Relaxed crystal structures

ErCrO4 (I41/amd), relaxed in PBE:
{"group": "I4_1/amd", "origin": 2, "cell": {"a": 7.117, "c": 6.23}, "sites": [["Er", "4a", 0, 0.75, 0.125], ["Cr", "4b", 0, 0.25, 0.375], ["O", "16h", 0, 0.0662, 0.1998]]}

CrVO4 (Cmmm), relaxed in PBE:
{"group": "Cmmm", "cell": {"a": 6.428, "b": 6.354, "c": 2.876}, "sites": [["Cr", "2a", 0, 0, 0], ["V", "2c", 0.5, 0, 0.5], ["O", "4g", 0.3025, 0, 0], ["O", "4j", 0, 0.1994, 0.5]]}

MnO2 (P42/mnm), relaxed in PBE:
{"group": "P4_2/mnm", "cell": {"a": 4.427, "c": 2.87}, "sites": [["Mn", "2a", 0, 0, 0], ["O", "4f", 0.305, 0.305, 0]]}

CrMoO4 (C2/m), relaxed in PBE:
{"group": "C2/m", "cell": {"a": 9.323, "b": 5.769, "c": 4.681, "beta": 91.5}, "sites": [["Mo", "4g", 0, 0.2722, 0], ["Cr", "4i", 0.2412, 0, 0.509], ["O", "8j", 0.1465, 0.2547, 0.2994], ["O", "4i", 0.3863, 0, 0.2161], ["O", "4i", 0.0965, 0, 0.8056]]}

CrMo2O6 (P42/mnm), relaxed in PBE:
{"group": "P4_2/mnm", "cell": {"a": 4.743, "c": 8.555}, "sites": [["Cr", "2a", 0, 0, 0], ["Mo", "4e", 0, 0, 0.349], ["O", "4f", 0.2787, 0.2787, 0], ["O", "8j", 0.2959, 0.2959, 0.3324]]}

CrMo2O6 (P21/c), relaxed in PBE:
{"group": "P2_1/c", "cell": {"a": 7.357, "b": 4.772, "c": 5.607, "beta": 98.24}, "sites": [["Cr", "2a", 0, 0, 0], ["Mo", "4e", 0.3374, 0.0065, 0.3702], ["O", "4e", 0.898, 0.3078, 0.1899], ["O", "4e", 0.2374, 0.3004, 0.5536], ["O", "4e", 0.4303, 0.7187, 0.1608]]}
